Relaxed structures from a DFT study of Cu substituting for Ni at the Σ7 (321)[-111] symmetric tilt grain boundary in CsCl-type NiAl

They can include metastable forms and reference structures, such as a clean host or a free molecule. Learned potentials proposed many of the starting structures, and made any amorphous part.

A slab (Al102CuNi101), relaxed in r2SCAN with the first 30 atoms held:
204
Lattice="8.267 -6.1864 0 6.6136 6.1864 0 0 0 38.38" pbc="T T F"
Al 2.469 1.008 17.353
Al 7.429 1.008 17.353
Al 12.389 1.008 17.353
Ni 3.372 -1.266 17.664
Ni 8.333 -1.266 17.664
Ni 13.293 -1.266 17.664
Al 5.861 -1.213 17.665
Al 10.822 -1.213 17.665
Al 7.515 4.973 17.665
Ni 8.164 -5.253 17.869
Ni 4.858 0.933 17.869
Ni 9.818 0.933 17.869
Al 9.157 -3.253 18.703
Ni 6.627 -3.219 18.742
Al 5.85 2.933 18.703
Al 10.81 2.933 18.703
Ni 3.32 2.967 18.742
Ni 8.281 2.967 18.742
Ni 4.914 -1.077 19.807
Ni 9.875 -1.077 19.807
Al 2.439 -1.022 19.806
Al 7.399 -1.022 19.806
Al 12.36 -1.022 19.806
Ni 6.568 5.109 19.807
Al 7.417 -4.951 20.29
Al 4.11 1.235 20.29
Al 9.071 1.235 20.29
Ni 1.628 1.28 20.394
Ni 6.588 1.28 20.394
Ni 11.548 1.28 20.394
Al 2.546 0.943 6.488
Al 7.506 0.943 6.488
Al 12.466 0.943 6.488
Ni 8.287 -5.304 6.647
Ni 4.981 0.883 6.647
Ni 9.941 0.883 6.647
Al 5.888 -1.258 7.114
Al 10.848 -1.258 7.114
Al 7.542 4.929 7.114
Ni 3.403 -1.179 7.312
Ni 8.363 -1.179 7.312
Ni 13.323 -1.179 7.312
Al 9.189 -3.422 7.82
Al 5.882 2.764 7.82
Al 10.842 2.764 7.82
Ni 6.74 -3.413 7.937
Ni 3.433 2.773 7.937
Ni 8.393 2.773 7.937
Al 4.208 0.54 8.791
Al 9.168 0.54 8.791
Al 14.129 0.54 8.791
Ni 1.72 0.553 8.776
Ni 6.68 0.553 8.775
Ni 11.64 0.553 8.776
Al 2.571 -1.677 9.488
Ni 5.059 -1.708 9.463
Al 7.531 -1.677 9.488
Ni 10.019 -1.708 9.463
Al 12.491 -1.677 9.488
Ni 6.713 4.478 9.463
Al 5.895 -3.88 10.235
Al 2.589 2.306 10.235
Al 7.549 2.306 10.235
Ni 8.39 -3.879 10.258
Ni 5.084 2.307 10.258
Ni 10.044 2.307 10.258
Al 0.907 0.08 11.031
Ni 3.385 0.081 11.031
Al 5.867 0.08 11.031
Ni 8.345 0.081 11.031
Al 10.827 0.08 11.031
Ni 13.305 0.081 11.031
Al 4.228 -2.114 11.799
Ni 6.704 -2.129 11.772
Al 9.188 -2.114 11.799
Ni 11.665 -2.129 11.773
Al 5.882 4.072 11.799
Ni 8.358 4.057 11.772
Ni 9.999 -4.316 12.544
Ni 6.692 1.87 12.544
Ni 11.652 1.87 12.544
Al 7.527 -4.33 12.554
Al 4.22 1.856 12.554
Al 9.18 1.856 12.553
Al 2.591 -0.36 13.29
Al 7.552 -0.36 13.29
Al 12.512 -0.36 13.29
Ni 5.079 -0.337 13.335
Ni 10.039 -0.337 13.335
Ni 6.733 5.85 13.335
Al 5.884 -2.558 14.078
Ni 8.364 -2.602 14.127
Al 10.845 -2.558 14.078
Ni 5.058 3.584 14.127
Al 7.538 3.629 14.078
Ni 10.018 3.584 14.127
Ni 6.634 -4.76 14.834
Ni 3.327 1.426 14.834
Ni 8.287 1.426 14.834
Al 9.156 -4.796 14.897
Al 5.849 1.39 14.897
Al 10.81 1.39 14.897
Ni 1.854 -0.791 15.539
Ni 6.814 -0.791 15.54
Ni 11.775 -0.791 15.54
Al 4.277 -0.73 15.575
Al 9.237 -0.73 15.574
Al 5.93 5.457 15.574
Ni 5.026 -3.039 16.346
Ni 9.987 -3.039 16.346
Ni 6.68 3.148 16.346
Al 7.508 -3.149 16.428
Al 4.201 3.037 16.428
Al 9.161 3.037 16.428
Al 4.008 -2.751 21.326
Ni 6.446 -2.781 21.26
Al 8.968 -2.751 21.327
Ni 11.406 -2.781 21.26
Al 5.661 3.436 21.327
Ni 8.099 3.407 21.259
Al 0.785 -0.502 21.992
Ni 3.281 -0.478 21.966
Al 5.745 -0.502 21.991
Ni 8.24 -0.479 21.968
Al 10.705 -0.503 21.993
Ni 13.202 -0.479 21.968
Ni 8.154 -4.515 22.729
Ni 4.846 1.672 22.726
Ni 9.806 1.671 22.726
Al 2.382 1.669 22.754
Al 7.341 1.669 22.75
Al 12.302 1.668 22.752
Ni 4.89 -2.287 23.542
Al 7.353 -2.289 23.515
Ni 9.85 -2.288 23.545
Al 12.313 -2.289 23.517
Ni 6.544 3.901 23.543
Al 9.007 3.899 23.514
Ni 1.589 -0.088 24.287
Al 4.06 -0.08 24.291
Ni 6.549 -0.086 24.284
Al 9.021 -0.081 24.292
Ni 11.509 -0.089 24.288
Al 13.98 -0.081 24.294
Al 9.002 -4.069 25.041
Al 5.694 2.12 25.034
Ni 8.177 2.124 25.048
Al 10.654 2.118 25.034
Ni 6.524 -4.064 25.054
Ni 3.217 2.12 25.059
Ni 8.19 -1.851 25.813
Al 10.67 -1.851 25.835
Ni 3.231 -1.849 25.812
Al 5.711 -1.848 25.827
Ni 4.883 4.337 25.817
Al 7.365 4.34 25.832
Ni 8.175 -5.827 26.602
Al 2.398 0.358 26.592
Ni 4.877 0.36 26.595
Al 7.358 0.362 26.584
Ni 9.829 0.36 26.597
Al 12.317 0.36 26.588
Ni 4.845 -3.62 27.322
Al 7.336 -3.621 27.342
Ni 9.806 -3.631 27.339
Al 4.03 2.562 27.343
Ni 6.499 2.567 27.324
Al 8.988 2.567 27.334
Al 4.059 -1.401 28.134
Ni 6.545 -1.391 28.123
Al 9.02 -1.402 28.132
Ni 11.518 -1.396 28.132
Al 5.715 4.784 28.145
Ni 8.203 4.795 28.137
Al 9.001 -5.383 28.896
Ni 3.226 0.777 28.921
Al 5.699 0.806 28.883
Ni 8.191 0.773 28.901
Al 10.661 0.797 28.876
Ni 13.153 0.771 28.909
Al 5.679 -3.169 29.574
Ni 8.154 -3.152 29.594
Al 10.637 -3.161 29.579
Ni 4.834 3.022 29.603
Al 7.329 3.021 29.574
Ni 9.807 3.009 29.587
Ni 4.909 -0.939 30.439
Ni 9.87 -0.945 30.436
Al 2.415 -0.984 30.521
Al 7.352 -0.941 30.539
Ni 6.569 5.258 30.46
Al 12.315 -0.953 30.561
Ni 11.478 1.293 31.05
Ni 6.554 1.304 31.055
Cu 1.582 1.263 31.213
Al 7.315 -4.962 31.261
Al 4.114 1.215 31.265
Al 9.021 1.208 31.26
Ni 11.397 -2.852 31.733
Ni 6.453 -2.819 31.724
Ni 8.116 3.348 31.722
Al 4.023 -2.772 31.883
Al 8.954 -2.708 31.908
Al 5.683 3.417 31.889

A slab (Al102CuNi101), relaxed in r2SCAN with the first 30 atoms held:
204
Lattice="8.267 -6.1864 0 6.6136 6.1864 0 0 0 38.38" pbc="T T F"
Al 2.469 1.008 17.353
Al 7.429 1.008 17.353
Al 12.389 1.008 17.353
Ni 3.372 -1.266 17.664
Ni 8.333 -1.266 17.664
Ni 13.293 -1.266 17.664
Al 5.861 -1.213 17.665
Al 10.822 -1.213 17.665
Al 7.515 4.973 17.665
Ni 8.164 -5.253 17.869
Ni 4.858 0.933 17.869
Ni 9.818 0.933 17.869
Al 9.157 -3.253 18.703
Ni 6.627 -3.219 18.742
Al 5.85 2.933 18.703
Al 10.81 2.933 18.703
Ni 3.32 2.967 18.742
Ni 8.281 2.967 18.742
Ni 4.914 -1.077 19.807
Ni 9.875 -1.077 19.807
Al 2.439 -1.022 19.806
Al 7.399 -1.022 19.806
Al 12.36 -1.022 19.806
Ni 6.568 5.109 19.807
Al 7.417 -4.951 20.29
Al 4.11 1.235 20.29
Al 9.071 1.235 20.29
Ni 1.628 1.28 20.394
Ni 6.588 1.28 20.394
Ni 11.548 1.28 20.394
Al 2.546 0.943 6.488
Al 7.506 0.943 6.488
Al 12.466 0.943 6.488
Ni 8.287 -5.303 6.647
Ni 4.98 0.883 6.647
Ni 9.94 0.883 6.647
Al 5.888 -1.257 7.114
Al 10.848 -1.257 7.114
Al 7.541 4.929 7.114
Ni 3.403 -1.179 7.312
Ni 8.363 -1.179 7.312
Ni 13.323 -1.179 7.312
Al 9.189 -3.422 7.82
Al 5.882 2.765 7.82
Al 10.842 2.765 7.82
Ni 6.739 -3.413 7.937
Ni 3.433 2.774 7.937
Ni 8.393 2.773 7.937
Al 4.208 0.541 8.791
Al 9.168 0.541 8.791
Al 14.128 0.541 8.791
Ni 1.719 0.553 8.776
Ni 6.679 0.553 8.775
Ni 11.64 0.553 8.775
Al 2.571 -1.677 9.488
Ni 5.059 -1.708 9.463
Al 7.531 -1.677 9.488
Ni 10.019 -1.708 9.463
Al 12.491 -1.677 9.488
Ni 6.712 4.478 9.463
Al 5.895 -3.88 10.235
Al 2.588 2.306 10.235
Al 7.549 2.306 10.235
Ni 8.39 -3.879 10.258
Ni 5.083 2.308 10.258
Ni 10.043 2.308 10.258
Al 0.907 0.08 11.031
Ni 3.384 0.081 11.031
Al 5.867 0.08 11.031
Ni 8.344 0.081 11.031
Al 10.827 0.08 11.031
Ni 13.305 0.081 11.031
Al 4.228 -2.114 11.799
Ni 6.704 -2.129 11.772
Al 9.188 -2.114 11.799
Ni 11.664 -2.129 11.772
Al 5.881 4.072 11.799
Ni 8.358 4.057 11.772
Ni 9.999 -4.316 12.544
Ni 6.692 1.87 12.544
Ni 11.652 1.87 12.544
Al 7.526 -4.33 12.554
Al 4.22 1.856 12.554
Al 9.18 1.856 12.553
Al 2.591 -0.36 13.29
Al 7.551 -0.36 13.29
Al 12.512 -0.36 13.29
Ni 5.079 -0.336 13.335
Ni 10.039 -0.336 13.335
Ni 6.733 5.85 13.335
Al 5.884 -2.558 14.078
Ni 8.364 -2.602 14.127
Al 10.844 -2.558 14.078
Ni 5.057 3.585 14.127
Al 7.538 3.629 14.078
Ni 10.018 3.585 14.127
Ni 6.634 -4.76 14.834
Ni 3.327 1.427 14.834
Ni 8.287 1.426 14.834
Al 9.156 -4.796 14.897
Al 5.849 1.391 14.897
Al 10.81 1.391 14.896
Ni 1.854 -0.791 15.539
Ni 6.814 -0.791 15.54
Ni 11.774 -0.791 15.54
Al 4.277 -0.73 15.574
Al 9.237 -0.73 15.574
Al 5.93 5.457 15.575
Ni 5.026 -3.038 16.346
Ni 9.987 -3.039 16.346
Ni 6.68 3.148 16.346
Al 7.508 -3.149 16.428
Al 4.201 3.037 16.428
Al 9.161 3.037 16.428
Al 4.008 -2.751 21.327
Ni 6.446 -2.781 21.26
Al 8.968 -2.75 21.326
Ni 11.406 -2.78 21.259
Al 5.662 3.436 21.327
Ni 8.099 3.406 21.261
Al 0.785 -0.503 21.992
Ni 3.281 -0.479 21.968
Al 5.745 -0.503 21.992
Ni 8.242 -0.478 21.968
Al 10.705 -0.502 21.992
Ni 13.201 -0.478 21.966
Ni 8.154 -4.514 22.727
Ni 4.847 1.671 22.726
Ni 9.806 1.671 22.727
Al 2.382 1.669 22.751
Al 7.342 1.668 22.753
Al 12.301 1.668 22.751
Ni 4.89 -2.287 23.544
Al 7.354 -2.288 23.514
Ni 9.851 -2.286 23.543
Al 12.313 -2.289 23.513
Ni 6.543 3.899 23.545
Al 9.007 3.897 23.516
Ni 1.591 -0.087 24.284
Al 4.062 -0.08 24.293
Ni 6.552 -0.088 24.287
Al 9.023 -0.08 24.296
Ni 11.512 -0.089 24.286
Al 13.983 -0.079 24.291
Al 9.002 -4.068 25.036
Al 5.694 2.116 25.033
Al 10.653 2.115 25.037
Ni 6.523 -4.064 25.051
Ni 3.216 2.123 25.052
Ni 8.178 2.12 25.056
Ni 3.232 -1.85 25.814
Ni 8.19 -1.851 25.811
Al 5.714 -1.845 25.832
Al 10.673 -1.845 25.831
Ni 4.891 4.334 25.81
Al 7.368 4.341 25.829
Ni 8.177 -5.825 26.599
Al 2.396 0.361 26.586
Ni 4.87 0.362 26.602
Al 7.356 0.359 26.591
Ni 9.828 0.358 26.615
Al 12.317 0.357 26.584
Ni 4.852 -3.616 27.321
Al 7.337 -3.624 27.337
Ni 9.807 -3.615 27.327
Al 4.03 2.567 27.338
Ni 6.496 2.57 27.319
Al 8.989 2.564 27.341
Al 4.066 -1.402 28.132
Ni 6.562 -1.4 28.142
Al 9.02 -1.406 28.143
Ni 11.518 -1.394 28.134
Al 5.718 4.782 28.134
Ni 8.209 4.787 28.132
Al 9.003 -5.385 28.877
Ni 3.231 0.77 28.899
Al 5.7 0.803 28.883
Ni 8.188 0.773 28.91
Al 10.66 0.813 28.882
Ni 13.141 0.766 28.9
Al 5.677 -3.174 29.58
Ni 8.14 -3.18 29.594
Al 10.638 -3.18 29.575
Ni 4.843 3.025 29.596
Al 7.331 3.015 29.579
Ni 9.806 3.033 29.595
Ni 4.905 -0.944 30.435
Ni 6.582 5.247 30.437
Al 2.411 -0.941 30.547
Al 7.346 -0.948 30.56
Cu 9.932 -0.911 30.608
Al 12.382 -0.949 30.555
Ni 1.575 1.289 31.049
Ni 6.527 1.296 31.06
Ni 11.489 1.296 31.059
Al 7.361 -4.977 31.256
Al 4.057 1.218 31.254
Al 8.99 1.285 31.268
Ni 6.457 -2.831 31.729
Ni 11.405 -2.826 31.724
Ni 8.096 3.4 31.733
Al 4.023 -2.764 31.893
Al 8.953 -2.838 31.931
Al 5.671 3.415 31.891
